Relaxed point defects in Cu2Al2Te3Se (C2)

Each is one defect in a periodic cell, named by the atoms that it adds and removes. Nearby atoms may have rearranged, and its site needn't be the most stable one. Unless it was free, the lattice is the bulk crystal's, which may come from another functional.

One Se vacancy (Al12Cu12Se5Te18, charge +2), loosely relaxed in r2SCAN+rVV10:
47
Lattice="3.9038 -8.8529 5.2976 3.9038 8.8529 5.2976 -5.2689 0 10.5766" pbc="T T T"
Te 1.327 -1.607 3.983
Te 1.291 4.369 4.053
Cu -0.545 -0.434 5.051
Te 3.86 -4.416 5.263
Cu 1.944 -2.888 6.111
Cu 2.01 2.959 6.057
Te 0.017 1.449 6.551
Al 5.184 -5.624 7.071
Al 4.481 -0.113 7.333
Al 4.484 5.705 7.312
Se 2.589 -1.492 7.938
Se 2.59 4.349 7.94
Al 0.697 -0.113 8.546
Al 0.692 5.703 8.567
Al -0.023 -5.621 8.812
Te -1.326 -1.587 9.277
Te 5.165 1.447 9.332
Te -1.403 4.339 9.307
Cu -3.268 -0.032 9.71
Cu 3.231 -2.895 9.761
Cu 3.174 2.96 9.822
Te 1.312 -4.417 10.616
Te 1.241 1.473 10.567
Te 1.167 7.318 10.583
Cu 5.724 -0.438 10.831
Cu -0.651 -2.92 11.357
Cu -0.746 2.959 11.358
Te -2.572 1.241 11.805
Te 3.891 4.368 11.828
Te 3.847 -1.616 11.892
Al 1.792 -0.146 12.529
Al 1.82 -6.066 12.618
Al 1.793 5.764 12.58
Se -0.043 -7.455 13.23
Se -0.045 -1.535 13.23
Se -0.043 4.323 13.229
Al -1.91 -6.066 13.837
Al -1.881 -0.141 13.926
Al -1.88 5.766 13.877
Te 2.494 1.227 14.651
Cu 0.564 -2.922 15.104
Cu 0.676 2.958 15.096
Te -1.326 1.478 15.89
Te -1.254 7.319 15.874
Cu 3.187 -0.038 16.753
Te 1.313 4.342 17.15
Te 1.238 -1.587 17.182

One Se vacancy (Al12Cu12Se5Te18, charge -2), loosely relaxed in r2SCAN+rVV10:
47
Lattice="3.9038 -8.8529 5.2976 3.9038 8.8529 5.2976 -5.2689 0 10.5766" pbc="T T T"
Cu -0.935 1.01 3.753
Te 1.221 4.242 3.89
Te 1.176 -1.474 4.011
Te 3.859 7.32 5.317
Te 3.952 -4.558 5.402
Te 3.837 1.37 5.402
Cu 1.949 -2.991 5.986
Cu 1.897 3.004 6.028
Te -0.099 1.392 6.359
Al 4.338 -6.593 7.308
Al 4.468 5.773 7.334
Al 4.501 -0.166 7.468
Se 2.587 -1.591 7.941
Se 2.59 4.332 7.939
Al 0.675 -0.161 8.411
Al 0.835 -6.584 8.568
Al 0.715 5.778 8.551
Te -1.37 -1.574 9.244
Te -1.341 4.331 9.275
Te 5.282 1.386 9.523
Cu 3.285 2.999 9.846
Cu 3.23 -2.99 9.898
Cu -3.327 -0.023 9.859
Te 1.221 -4.557 10.484
Te 1.346 1.372 10.479
Te 1.339 7.333 10.562
Cu -0.664 -2.983 11.282
Cu -0.523 2.952 11.281
Te -2.424 1.356 11.846
Te 4.009 -1.473 11.874
Te 3.955 4.241 11.985
Cu 6.1 0.997 12.122
Al 1.804 -6.022 12.55
Al 1.821 -0.214 12.591
Al 1.86 5.686 12.557
Se -0.044 -7.456 13.229
Se -0.041 -1.648 13.23
Se -0.046 4.327 13.227
Al -1.894 -6.022 13.905
Al -1.907 -0.215 13.866
Al -1.954 5.685 13.899
Te 2.335 1.357 14.612
Cu 0.578 -2.991 15.178
Cu 0.435 2.954 15.176
Cu 3.243 -0.024 16.597
Te 1.282 -1.573 17.211
Te 1.257 4.334 17.181

One Se vacancy (Al12Cu12Se5Te18, charge -1, atomic moments summing to 0.6 μB), loosely relaxed in r2SCAN+rVV10:
47
Lattice="3.9038 -8.8529 5.2976 3.9038 8.8529 5.2976 -5.2689 0 10.5766" pbc="T T T"
Cu -0.887 0.785 3.774
Te 1.203 4.241 3.918
Te 1.138 -1.429 3.997
Te 3.842 7.326 5.311
Te 3.91 -4.553 5.406
Te 3.883 1.393 5.366
Cu 1.929 -2.945 5.986
Cu 1.921 2.98 6.03
Te -0.08 1.385 6.391
Al 4.458 5.772 7.328
Al 4.245 -6.517 7.351
Al 4.508 -0.16 7.436
Se 2.589 -1.566 7.939
Se 2.591 4.324 7.942
Al 0.673 -0.157 8.444
Al 0.931 -6.52 8.537
Al 0.723 5.775 8.55
Te -1.373 -1.578 9.264
Te -1.356 4.351 9.277
Te 5.265 1.379 9.496
Cu -3.338 -0.031 9.841
Cu 3.245 -2.949 9.889
Cu 3.263 2.977 9.851
Te 1.26 -4.559 10.476
Te 1.297 1.393 10.517
Te 1.35 7.337 10.561
Cu -0.647 -2.986 11.285
Cu -0.607 2.948 11.299
Te -2.549 1.375 11.847
Te 4.041 -1.435 11.879
Te 3.981 4.24 11.963
Cu 6.062 0.799 12.111
Al 1.816 -6.025 12.561
Al 1.831 -0.192 12.603
Al 1.879 5.685 12.574
Se -0.044 -7.451 13.229
Se -0.045 -1.63 13.227
Se -0.042 4.327 13.226
Al -1.906 -6.025 13.898
Al -1.919 -0.19 13.853
Al -1.965 5.683 13.877
Te 2.457 1.372 14.611
Cu 0.555 -2.987 15.17
Cu 0.519 2.951 15.157
Cu 3.255 -0.034 16.616
Te 1.285 -1.579 17.19
Te 1.269 4.35 17.181

One Te vacancy (Al12Cu12Se6Te17, charge +2), relaxed in r2SCAN+rVV10:
47
Lattice="3.9038 -8.8529 5.2976 3.9038 8.8529 5.2976 -5.2689 0 10.5766" pbc="T T T"
Al 0.728 2.058 3.052
Te 1.297 -1.537 3.952
Cu -0.613 0.162 4.412
Te 3.902 1.433 5.294
Cu 1.95 3.013 5.952
Cu 1.517 -2.574 6.198
Te 0.032 1.43 6.565
Al 4.383 -0.155 7.344
Al 4.417 5.679 7.33
Se 2.437 -7.476 7.779
Se 2.524 4.346 7.927
Se 2.553 -1.553 8.012
Al 0.676 -6.018 8.56
Al 0.685 -0.13 8.585
Al 0.683 5.803 8.589
Te 5.106 -4.431 9.246
Te 5.211 1.436 9.24
Te -1.368 -1.542 9.305
Te -1.368 4.331 9.359
Cu 3.201 2.956 9.757
Cu 3.151 -2.936 9.892
Cu -3.336 -0.082 9.978
Te 1.271 -4.492 10.582
Te 1.268 1.467 10.582
Te 1.271 7.455 10.582
Cu 5.876 -0.079 11.178
Cu -0.609 -2.938 11.271
Cu -0.662 2.958 11.407
Te 3.903 4.329 11.806
Te -2.564 -4.432 11.923
Te 3.909 -1.539 11.858
Te -2.676 1.439 11.912
Al 1.863 -6.017 12.604
Al 1.852 -0.129 12.578
Al 1.854 5.802 12.575
Se -0.018 -1.548 13.149
Se 0.016 4.345 13.24
Se 0.102 -7.473 13.382
Al -1.848 -0.148 13.815
Al -1.878 5.679 13.832
Te 2.509 1.428 14.603
Cu 1.019 -2.57 14.96
Cu 0.592 3.012 15.218
Te -1.366 7.246 15.87
Cu 3.159 0.159 16.75
Te 1.247 -1.537 17.209
Al 1.808 2.045 18.091

One Te vacancy (Al12Cu12Se6Te17, charge -2), loosely relaxed in r2SCAN+rVV10:
47
Lattice="3.9038 -8.8529 5.2976 3.9038 8.8529 5.2976 -5.2689 0 10.5766" pbc="T T T"
Te 1.299 -1.506 4.055
Cu 1.822 3.716 4.389
Cu -0.701 0.073 4.566
Te 3.782 1.559 5.286
Te 3.942 -4.491 5.409
Cu 2.011 -2.918 6.072
Te 0.099 1.543 6.524
Te 0.034 -4.489 6.617
Al 4.449 -0.124 7.269
Al 4.479 5.803 7.365
Al 4.225 -5.77 7.846
Se 2.464 -7.543 7.893
Se 2.618 4.376 7.9
Se 2.643 -1.578 8.008
Al 0.76 -0.108 8.489
Al 0.756 5.742 8.547
Al 0.635 -6.157 8.58
Te -1.342 -1.455 9.327
Te 5.157 1.405 9.311
Te -1.349 4.362 9.34
Cu 3.595 -3.999 9.483
Cu 3.213 3.021 9.833
Cu -3.278 0.17 9.977
Te 1.258 -4.538 10.573
Te 1.276 1.432 10.594
Te 1.278 7.343 10.597
Cu -0.661 -2.936 11.329
Cu 5.788 -0.131 11.293
Cu -0.652 2.971 11.414
Te 3.884 -1.811 11.691
Te -2.753 1.628 12.038
Al 1.89 -0.264 12.524
Al 1.855 -6.081 12.645
Al 1.865 5.788 12.645
Se -0.053 -1.544 13.248
Se -0.052 -7.455 13.264
Se 0.045 4.388 13.269
Al -1.912 -0.055 13.843
Al -1.911 -6.025 13.941
Al -2.044 5.449 14.211
Te 2.488 1.253 14.607
Cu 0.594 2.915 15.135
Cu 0.584 -2.906 15.205
Te -1.272 7.393 15.922
Cu 3.173 -0.096 16.718
Te 1.289 4.338 17.194
Te 1.241 -1.669 17.367

One Te vacancy (Al12Cu12Se6Te17, charge +1, atomic moments summing to 0.5 μB), relaxed in r2SCAN+rVV10:
47
Lattice="3.9038 -8.8529 5.2976 3.9038 8.8529 5.2976 -5.2689 0 10.5766" pbc="T T T"
Al 0.913 1.899 3.38
Te 1.303 -1.545 3.94
Cu -0.651 0.075 4.465
Cu 1.844 2.943 5.704
Cu 1.51 -2.564 6.201
Te -0.042 1.426 6.584
Al 4.392 5.697 7.294
Al 4.371 -0.149 7.4
Se 2.556 -7.44 7.846
Se 2.49 4.31 7.787
Se 2.52 -1.543 8.034
Al 0.765 -6.027 8.543
Al 0.664 -0.104 8.605
Al 0.682 5.755 8.555
Te 5.075 -4.364 9.053
Te 5.202 1.476 9.238
Te -1.407 -1.505 9.294
Te -1.381 4.323 9.368
Cu 3.184 2.997 9.687
Cu 3.177 -2.915 9.931
Cu -3.36 0.017 9.941
Te 1.269 -4.465 10.582
Te 1.271 1.505 10.581
Te 1.269 7.355 10.585
Cu -0.634 -2.912 11.236
Cu 5.9 0.016 11.223
Cu -0.643 2.997 11.467
Te 3.917 4.318 11.792
Te 3.946 -1.503 11.872
Te -2.666 1.484 11.92
Te -2.536 -4.367 12.095
Al 1.776 -6.027 12.618
Al 1.874 -0.102 12.559
Al 1.857 5.753 12.609
Se 0.015 -1.536 13.131
Se -0.014 -7.437 13.318
Se 0.048 4.309 13.369
Al -1.84 -0.143 13.759
Al -1.852 5.7 13.87
Te 2.585 1.428 14.579
Cu 1.027 -2.557 14.963
Cu 0.695 2.941 15.449
Te -1.365 1.403 15.87
Te -1.365 7.314 15.872
Cu 3.191 0.079 16.7
Te 1.237 -1.54 17.226
Al 1.628 1.899 17.784

One Te vacancy (Al12Cu12Se6Te17, charge -1, atomic moments summing to 0.6 μB), loosely relaxed in r2SCAN+rVV10:
47
Lattice="3.9038 -8.8529 5.2976 3.9038 8.8529 5.2976 -5.2689 0 10.5766" pbc="T T T"
Te 1.296 -1.526 4.056
Cu -0.711 0.039 4.576
Cu 1.848 3.444 4.708
Te 3.81 1.563 5.225
Te 3.92 -4.49 5.474
Cu 1.963 -2.926 6.101
Te 0.127 1.564 6.476
Al 4.419 -0.081 7.293
Al 4.503 5.786 7.357
Se 2.509 -7.502 7.935
Al 4.361 -5.827 7.869
Se 2.614 4.364 7.85
Se 2.634 -1.551 7.999
Al 0.753 -0.092 8.474
Al 0.759 5.744 8.537
Al 0.644 -6.126 8.564
Te -1.352 -1.462 9.299
Te 5.164 1.44 9.322
Te -1.357 4.369 9.325
Cu 3.907 -3.909 9.609
Cu 3.186 3.026 9.812
Cu -3.319 0.116 9.892
Te 1.401 -4.481 10.496
Te 1.252 1.444 10.583
Te 1.253 7.333 10.602
Cu -0.582 -2.929 11.283
Cu 5.835 -0.063 11.326
Cu -0.693 2.961 11.398
Te 3.923 -1.76 11.69
Te -2.558 -4.496 11.885
Te 3.855 4.373 11.913
Te -2.766 1.549 11.975
Al 1.883 -0.244 12.513
Al 1.877 -6.039 12.6
Al 1.749 5.763 12.67
Se -0.035 -7.429 13.218
Se -0.03 -1.564 13.246
Se -0.136 4.388 13.3
Al -1.913 -0.103 13.807
Al -1.888 -6.009 13.951
Al -2.278 5.457 14.236
Te 2.492 1.278 14.6
Cu 0.612 2.959 15.115
Cu 0.554 -2.928 15.222
Te -1.323 7.345 15.897
Cu 3.153 -0.09 16.704
Te 1.196 -1.656 17.371

One Te vacancy (Al12Cu12Se6Te17, charge -3, atomic moments summing to 0.5 μB), loosely relaxed in r2SCAN+rVV10:
47
Lattice="3.9038 -8.8529 5.2976 3.9038 8.8529 5.2976 -5.2689 0 10.5766" pbc="T T T"
Al 2.683 5.471 3.803
Te 1.311 -1.512 4.066
Cu -0.7 0.059 4.579
Cu 1.794 3.34 4.618
Te 3.792 1.543 5.253
Te 3.931 -4.544 5.44
Cu 2.006 -2.941 6.093
Te 0.116 1.571 6.503
Al 4.446 -0.146 7.23
Al 4.479 5.837 7.348
Se 2.451 -7.561 7.905
Al 4.353 -5.908 7.899
Se 2.616 4.417 7.922
Se 2.646 -1.573 8.016
Al 0.766 -0.094 8.472
Al 0.677 -6.119 8.6
Al 0.745 5.792 8.559
Cu 4.069 -3.861 9.274
Te -1.322 -1.503 9.28
Te 5.16 1.415 9.263
Te -1.342 4.372 9.34
Cu 3.212 3.013 9.83
Cu -3.273 0.082 9.862
Te 1.456 -4.473 10.512
Te 1.265 1.443 10.599
Te 1.275 7.335 10.638
Cu -0.549 -2.956 11.287
Cu 5.789 -0.077 11.284
Cu -0.655 2.998 11.451
Te 3.865 -1.704 11.758
Te -2.588 -4.464 11.88
Te -2.721 1.515 11.914
Te 3.896 4.355 11.926
Al 1.873 -6.026 12.607
Al 1.888 -0.192 12.587
Al 1.744 5.695 12.676
Se -0.035 -7.421 13.216
Se -0.03 -1.547 13.255
Se -0.177 4.439 13.336
Al -1.907 -0.073 13.802
Al -1.903 -5.997 13.916
Te 2.482 1.345 14.657
Cu 0.566 2.993 15.118
Cu 0.551 -2.936 15.227
Te -1.322 7.389 15.9
Cu 3.159 -0.091 16.707
Te 1.239 -1.68 17.369

One Al vacancy (Al11Cu12Se6Te18, charge -3), loosely relaxed in r2SCAN+rVV10:
47
Lattice="3.9038 -8.8529 5.2976 3.9038 8.8529 5.2976 -5.2689 0 10.5766" pbc="T T T"
Te 1.247 4.254 3.86
Te 1.276 -1.529 4.02
Cu -0.748 0.044 4.473
Te 3.862 1.398 5.28
Te 3.978 -4.578 5.413
Cu 2.056 -3.003 5.969
Cu 1.953 3.058 5.974
Te 0.016 1.415 6.555
Al 4.486 -0.14 7.305
Al 4.471 5.806 7.324
Se 2.62 -7.397 7.93
Se 2.599 -1.553 7.924
Se 2.603 4.37 7.941
Al 0.751 -6.181 8.541
Al 0.725 -0.145 8.537
Al 0.699 5.746 8.553
Te -1.368 -1.525 9.293
Te 5.207 1.406 9.298
Te -1.357 4.342 9.327
Cu 3.291 -3.009 9.798
Cu 3.247 2.969 9.841
Cu -3.268 0.103 9.905
Te 1.264 -4.503 10.56
Te 1.296 1.421 10.578
Te 1.265 7.319 10.595
Cu -0.664 -2.956 11.317
Cu 5.845 0.05 11.428
Cu -0.699 2.877 11.379
Te 3.897 -1.58 11.845
Te -2.745 1.501 11.943
Te 3.926 4.352 11.902
Al 1.836 -6.043 12.612
Al 1.834 -0.176 12.608
Al 1.83 5.73 12.624
Se -0.055 -7.418 13.236
Se -0.032 -1.574 13.228
Se -0.075 4.381 13.235
Al -1.935 -0.109 13.708
Al -1.892 -5.923 13.928
Al -2.032 5.724 13.953
Te 2.483 1.395 14.603
Cu 0.502 -2.989 15.141
Cu 0.512 2.961 15.117
Te -1.346 7.389 15.884
Cu 3.223 0.017 16.649
Te 1.246 4.358 17.14
Te 1.283 -1.572 17.177

One Al vacancy (Al11Cu12Se6Te18, charge -2, atomic moments summing to 0.7 μB), loosely relaxed in r2SCAN+rVV10:
47
Lattice="3.9038 -8.8529 5.2976 3.9038 8.8529 5.2976 -5.2689 0 10.5766" pbc="T T T"
Te 1.263 4.186 3.835
Te 1.279 -1.531 4.009
Cu -0.742 0.04 4.479
Te 3.874 1.418 5.302
Te 3.89 7.373 5.3
Te 3.979 -4.581 5.41
Cu 2.065 -2.986 5.98
Cu 1.955 3.057 5.984
Te 0.029 -4.482 6.608
Te 0.016 1.411 6.557
Al 4.475 -0.144 7.324
Al 4.477 5.794 7.313
Se 2.644 -7.409 7.922
Se 2.598 -1.574 7.947
Se 2.599 4.376 7.94
Al 0.765 -6.187 8.522
Al 0.718 -0.141 8.545
Al 0.704 5.762 8.554
Te -1.374 -1.522 9.325
Te 5.187 1.41 9.312
Te -1.369 4.365 9.309
Cu 3.29 -3.063 9.798
Cu 3.242 2.991 9.849
Cu -3.303 0.083 9.919
Te 1.265 -4.52 10.555
Te 1.293 1.439 10.58
Te 1.262 7.332 10.599
Cu -0.648 -2.963 11.327
Cu 5.829 0.05 11.434
Cu -0.664 2.928 11.354
Te 3.895 -1.595 11.821
Te -2.692 1.536 11.902
Al 1.83 -6.056 12.619
Al 1.837 -0.169 12.602
Al 1.827 5.748 12.627
Se -0.063 -7.427 13.248
Se -0.053 -1.543 13.217
Se -0.063 4.378 13.241
Al -1.95 -0.08 13.753
Al -1.905 -5.936 13.927
Al -2.032 5.712 13.928
Te 2.502 1.385 14.598
Cu 0.477 -2.975 15.12
Cu 0.535 2.951 15.112
Cu 3.214 0.013 16.657
Te 1.26 4.348 17.139
Te 1.265 -1.57 17.173

One interstitial Se atom (Al12Cu12Se7Te18, charge -2), loosely relaxed in r2SCAN+rVV10:
49
Lattice="3.9038 -8.8529 5.2976 3.9038 8.8529 5.2976 -5.2689 0 10.5766" pbc="T T T"
Te 1.377 -1.599 4.379
Cu -0.611 0.032 4.578
Te 3.938 1.565 5.389
Cu 1.984 3.173 6.095
Cu 2.171 -3.065 6.254
Te 0.168 -4.571 6.592
Te 0.043 1.514 6.595
Al 4.533 -0.14 7.322
Al 4.568 6.336 7.273
Al 4.616 -6.28 7.375
Se 2.535 -7.53 7.949
Se 2.744 4.599 7.921
Se 2.616 -1.463 8.026
Al 0.705 -6.11 8.633
Al 0.76 -0.018 8.576
Al 0.783 5.808 8.558
Te -1.286 -1.425 9.285
Te 5.231 1.438 9.297
Te -1.312 4.434 9.271
Te 4.749 -4.506 9.402
Cu -3.621 -0.325 9.356
Cu 3.307 3.09 9.734
Cu 2.973 -2.839 9.988
Te 1.091 -4.436 10.643
Te 1.401 1.518 10.587
Te 1.332 7.388 10.599
Cu 5.899 -0.079 11.27
Cu -0.303 3.222 11.275
Cu -0.751 -2.772 11.406
Te -2.712 -4.29 11.931
Te 3.861 -1.477 11.927
Te -3.546 0.119 11.864
Al 1.839 -5.988 12.619
Al 2.144 5.867 12.576
Al 1.817 -0.054 12.672
Se -2.153 2.861 12.7
Se -0.091 -7.354 13.155
Se 0.355 4.538 13.244
Se -0.09 -1.392 13.272
Al -2.128 5.127 13.584
Al -1.942 -5.92 13.836
Al -2.005 0.021 13.933
Te 2.503 1.412 14.712
Cu 0.565 -2.912 15.048
Cu 0.647 3.115 15.191
Te -1.661 6.981 15.456
Te -1.234 -4.576 15.942
Cu 3.211 -0.094 16.685
Te 1.253 -1.675 17.155

One interstitial Se atom (Al12Cu12Se7Te18, charge -1, atomic moments summing to 0.6 μB), loosely relaxed in r2SCAN+rVV10:
49
Lattice="3.9038 -8.8529 5.2976 3.9038 8.8529 5.2976 -5.2689 0 10.5766" pbc="T T T"
Te 1.322 -1.549 4.152
Cu -0.65 0.048 4.526
Te 3.742 7.05 5.111
Te 3.925 1.486 5.374
Cu 2.105 -2.955 6.11
Cu 1.972 3.052 6.07
Te 0.164 -4.533 6.566
Te 0.016 1.458 6.578
Al 4.537 -0.167 7.337
Al 4.575 -6.089 7.403
Al 4.461 5.873 7.369
Se 2.552 -7.421 7.97
Se 2.597 -1.478 7.975
Se 2.611 4.411 7.979
Al 0.686 -6.057 8.631
Al 0.76 -0.031 8.576
Al 0.729 5.806 8.564
Te -1.251 -1.49 9.293
Cu -3.526 -0.36 9.26
Te 5.237 1.393 9.327
Te 4.837 -4.417 9.475
Cu 3.294 2.989 9.819
Cu 3.003 -2.785 9.968
Te 1.151 -4.418 10.648
Te 1.335 1.507 10.606
Te 1.331 7.38 10.582
Cu -0.34 3.272 11.291
Cu -0.727 -2.823 11.422
Cu 5.937 -0.026 11.357
Te -3.483 0.532 11.614
Te -2.651 -4.41 11.936
Te 3.879 -1.448 11.932
Al 1.852 -5.999 12.618
Al 2.124 5.865 12.558
Al 1.805 -0.058 12.67
Se -2.128 2.828 12.77
Se -0.078 -7.371 13.119
Se -0.125 -1.374 13.255
Se 0.355 4.517 13.295
Al -2.021 5.206 13.698
Al -2.042 0.095 13.78
Al -1.916 -5.988 13.885
Te 2.54 -4.41 14.579
Te 2.521 1.402 14.7
Cu 0.549 -2.838 15.073
Cu 0.624 3.025 15.211
Te -1.262 -4.498 15.92
Cu 3.22 -0.105 16.676
Te 1.293 -1.682 17.222

One interstitial Se atom (Al12Cu12Se7Te18, charge -3, atomic moments summing to 0.4 μB), loosely relaxed in r2SCAN+rVV10:
49
Lattice="3.9038 -8.8529 5.2976 3.9038 8.8529 5.2976 -5.2689 0 10.5766" pbc="T T T"
Te 1.432 -1.521 4.359
Cu -0.604 0.043 4.595
Te 3.945 1.638 5.458
Cu 1.965 3.225 6.097
Cu 2.204 -3.032 6.212
Te 0.212 -4.549 6.602
Te 0.038 1.535 6.609
Al 4.529 -0.121 7.318
Al 4.568 6.396 7.262
Al 4.597 -6.335 7.363
Se 2.751 4.62 7.941
Se 2.474 -7.551 7.972
Se 2.616 -1.461 8.033
Al 0.754 -0.027 8.574
Al 0.785 5.807 8.578
Al 0.712 -6.094 8.666
Te -1.302 -1.419 9.292
Cu -3.695 -0.409 9.295
Te 5.256 1.413 9.329
Te -1.316 4.436 9.299
Te 4.712 -4.545 9.356
Cu 3.342 3.102 9.744
Cu 2.975 -2.841 9.989
Te 1.443 1.506 10.572
Te 1.334 7.39 10.615
Te 1.069 -4.402 10.679
Cu 5.974 -0.129 11.28
Cu -0.278 3.184 11.268
Cu -0.763 -2.719 11.449
Te -3.72 0.086 11.795
Te 3.885 -1.49 11.928
Te -2.709 -4.268 11.954
Al 1.827 -5.977 12.632
Al 2.16 5.858 12.579
Al 1.839 -0.059 12.672
Se -2.094 2.705 12.723
Se -0.089 -7.365 13.156
Se 0.406 4.481 13.217
Se -0.117 -1.304 13.269
Al -2.112 5.009 13.563
Al -1.941 -5.928 13.829
Al -2.029 0.256 13.835
Te 2.509 1.407 14.725
Cu 0.557 -2.862 15.014
Cu 0.668 3.123 15.219
Te -1.695 6.863 15.402
Te -1.207 -4.586 15.933
Cu 3.186 -0.127 16.709
Te 1.217 -1.696 17.168

One interstitial Te atom (Al12Cu12Se6Te19, charge -2), loosely relaxed in r2SCAN+rVV10:
49
Lattice="3.9038 -8.8529 5.2976 3.9038 8.8529 5.2976 -5.2689 0 10.5766" pbc="T T T"
Te 1.33 -1.59 3.994
Cu -0.58 0.087 4.418
Te 1.361 4.209 4.376
Te 3.527 -4.959 4.849
Te 3.912 7.353 5.438
Cu 1.951 -3.134 5.941
Cu 2.173 2.764 6.252
Te 0.171 1.256 6.586
Al 4.525 -5.588 7.264
Al 4.468 -0.515 7.348
Al 4.506 5.665 7.354
Se 2.706 -7.3 7.9
Se 2.451 -1.761 7.956
Se 2.588 4.342 8.036
Al 0.768 -6.055 8.535
Al 0.65 -0.295 8.629
Al 0.743 5.809 8.554
Te 4.704 1.288 9.349
Te -1.316 4.426 9.268
Te -1.451 -1.628 9.399
Cu 3.283 -3.019 9.884
Cu -3.316 0.07 9.88
Cu 2.938 2.947 9.984
Te 1.302 -4.491 10.589
Te 1.045 1.372 10.636
Te 1.459 7.32 10.551
Cu 5.869 0.142 11.347
Cu -0.719 -3.118 11.384
Cu -0.786 3.064 11.382
Te 3.93 -1.51 11.875
Te -2.739 1.526 11.901
Te 3.819 4.339 11.902
Al 2.16 -5.998 12.559
Al 1.817 -0.177 12.606
Al 1.773 5.754 12.661
Se 0.363 -7.312 13.232
Se -0.109 -1.543 13.154
Se -0.15 4.442 13.254
Al -1.957 -0.097 13.802
Al -2.061 5.891 13.908
Te 2.579 1.427 14.529
Cu 0.198 -3.393 14.638
Cu 0.534 2.913 15.018
Te -1.262 1.235 15.918
Cu 3.815 0.326 16.461
Te 1.218 4.156 17.12
Te 0.214 -3.055 17.159
Te 1.814 -0.354 17.852
Al 1.734 2.112 18.835

One interstitial Te atom (Al12Cu12Se6Te19, charge -1, atomic moments summing to 0.6 μB), loosely relaxed in r2SCAN+rVV10:
49
Lattice="3.9038 -8.8529 5.2976 3.9038 8.8529 5.2976 -5.2689 0 10.5766" pbc="T T T"
Te 1.348 -1.64 4.032
Te 1.291 4.261 4.155
Cu -0.567 -0.01 4.501
Te 3.676 -4.894 5.079
Te 3.891 7.269 5.42
Cu 1.995 -3.086 6.048
Cu 2.116 2.865 6.097
Te 0.167 1.302 6.563
Al 4.431 -6.017 7.356
Al 4.425 -0.317 7.377
Al 4.512 5.643 7.372
Se 2.59 -7.487 7.955
Se 2.443 -1.637 7.982
Se 2.569 4.324 7.974
Al 0.722 -6.078 8.535
Al 0.607 -0.234 8.633
Al 0.742 5.789 8.555
Te -1.29 4.368 9.29
Te -1.457 -1.63 9.386
Te 4.786 1.362 9.422
Cu 3.224 -2.997 9.824
Cu -3.36 -0.001 9.887
Cu 2.969 3.003 9.953
Te 1.294 -4.502 10.558
Te 1.096 1.4 10.639
Te 1.421 7.299 10.562
Cu -0.721 -3.131 11.349
Cu 5.848 0.017 11.334
Cu -0.774 3.005 11.399
Te 3.896 -1.575 11.86
Te -2.687 1.411 11.903
Te 3.84 4.356 11.908
Al 2.139 -5.985 12.536
Al 1.829 -0.182 12.595
Al 1.769 5.745 12.657
Se -0.093 -1.558 13.096
Se -0.171 4.44 13.236
Se 0.359 -7.325 13.262
Al -1.925 -0.167 13.847
Al -2.079 5.908 13.789
Te 2.53 1.428 14.539
Cu 0.312 -3.402 14.552
Cu 0.533 2.991 15.056
Te -1.273 1.311 15.892
Cu 3.795 0.34 16.459
Te 0.208 -2.601 16.932
Te 1.261 4.147 17.207
Te 1.877 -0.369 17.92
Al 1.837 2.186 18.982

One interstitial Te atom (Al12Cu12Se6Te19, charge -3, atomic moments summing to 0.4 μB), loosely relaxed in r2SCAN+rVV10:
49
Lattice="3.9038 -8.8529 5.2976 3.9038 8.8529 5.2976 -5.2689 0 10.5766" pbc="T T T"
Te 1.37 -1.616 4.02
Cu -0.518 0.097 4.449
Te 1.378 4.23 4.364
Te 3.52 -5.093 4.774
Te 3.88 7.413 5.436
Cu 2.074 -3.196 5.946
Cu 2.21 2.784 6.236
Te 0.201 1.292 6.616
Al 4.467 -5.571 7.254
Al 4.494 5.714 7.329
Al 4.468 -0.572 7.368
Se 2.704 -7.301 7.93
Se 2.379 -1.762 7.983
Se 2.601 4.356 8.04
Al 0.771 -6.048 8.56
Al 0.747 5.81 8.556
Al 0.651 -0.268 8.669
Te 4.674 1.253 9.32
Te -1.327 4.462 9.294
Te -1.458 -1.615 9.405
Cu 3.284 -3.011 9.887
Cu -3.319 0.08 9.89
Cu 2.954 2.962 9.99
Te 1.52 7.307 10.542
Te 1.299 -4.479 10.61
Te 1.033 1.416 10.675
Cu -0.745 -3.12 11.391
Cu 5.836 0.179 11.356
Cu -0.818 3.085 11.402
Te 3.916 -1.497 11.884
Te -2.76 1.536 11.92
Te 3.866 4.339 11.907
Al 2.167 -5.981 12.583
Al 1.808 -0.16 12.624
Al 1.803 5.745 12.661
Se 0.41 -7.341 13.211
Se -0.105 -1.548 13.165
Se -0.15 4.47 13.236
Al -1.952 -0.092 13.803
Al -2.088 5.955 13.839
Cu 0.142 -3.446 14.631
Te 2.586 1.435 14.557
Cu 0.523 2.936 14.996
Te -1.243 1.223 15.925
Cu 3.897 0.325 16.45
Te 0.03 -3.073 17.141
Te 1.173 4.175 17.112
Te 1.885 -0.464 17.783
Al 1.714 2.017 18.749

Se in place of one Cu atom (Al12Cu11Se7Te18, charge +3), relaxed in r2SCAN+rVV10:
48
Lattice="3.9038 -8.8529 5.2976 3.9038 8.8529 5.2976 -5.2689 0 10.5766" pbc="T T T"
Te 1.443 -1.785 4.015
Te 1.261 4.361 4.04
Se -0.537 -0.106 4.466
Te 3.892 1.442 5.315
Cu 1.954 2.959 6.054
Cu 2.012 -3.005 6.171
Te 0.038 1.489 6.765
Al 4.387 5.685 7.195
Al 4.526 -5.956 7.293
Al 4.5 -0.156 7.291
Se 2.52 -7.256 7.642
Se 2.632 -1.561 7.958
Se 2.553 4.332 7.957
Al 0.669 5.741 8.505
Al 0.651 -6.001 8.565
Al 0.752 -0.231 8.67
Te -1.383 -1.542 9.337
Te 5.134 1.411 9.272
Te -1.354 4.291 9.318
Cu -3.34 0.012 9.827
Cu 3.192 2.959 9.826
Cu 3.216 -2.937 9.855
Te 1.267 -4.443 10.578
Te 1.272 1.456 10.612
Te 1.111 7.234 10.71
Cu -0.657 -2.92 11.348
Cu 5.84 0.022 11.261
Cu -0.681 2.931 11.379
Te -2.655 1.393 11.846
Te 3.892 4.354 11.839
Te 3.912 -1.528 11.86
Al 1.707 -6.023 12.596
Al 1.849 -0.131 12.621
Al 1.85 5.668 12.738
Se -0.038 -1.532 13.216
Se -0.096 -7.463 13.257
Se -0.069 4.313 13.251
Al -1.968 -6.037 13.841
Al -1.862 -0.074 13.833
Al -1.93 5.739 13.848
Te 2.528 1.407 14.625
Cu 0.611 -2.958 15.045
Cu 0.567 2.959 15.144
Te -1.33 -4.418 15.829
Te -1.384 7.36 15.842
Cu 3.196 0.018 16.657
Te 1.294 -1.607 17.101
Te 1.28 4.386 17.148
